Relaxed crystal structures

CsMnF4 (P-62m), relaxed in r2SCAN+U:
{"group": "P-62m", "cell": {"a": 9.358, "c": 4.144}, "sites": [["Cs", "3g", 0.5773, 0, 0.5], ["Mn", "3f", 0.2294, 0, 0], ["F", "3f", 0.831, 0, 0], ["F", "3g", 0.2246, 0, 0.5], ["F", "6j", 0.4461, 0.1629, 0]]}

CsNaMnF5 (Amm2), relaxed in r2SCAN+U:
{"group": "Amm2", "cell": {"a": 6.41, "b": 4.223, "c": 10.985}, "sites": [["Cs", "2b", 0.5, 0, 0.49], ["Na", "2a", 0, 0, 0.7208], ["Mn", "2a", 0, 0, 0.008], ["F", "2a", 0, 0, 0.5177], ["F", "4c", 0.2009, 0, 0.1305], ["F", "4c", 0.2037, 0, 0.8872]]}

Cs2MnF3 (C2/m), relaxed in r2SCAN+U:
{"group": "C2/m", "cell": {"a": 8.032, "b": 10.908, "c": 9.719, "beta": 122.87}, "sites": [["Cs", "4g", 0, 0.3231, 0], ["Cs", "4h", 0, 0.1908, 0.5], ["Mn", "4i", 0.0301, 0, 0.1562], ["F", "4i", 0.8153, 0, 0.2134], ["F", "8j", 0.1558, 0.1551, 0.2902]]}
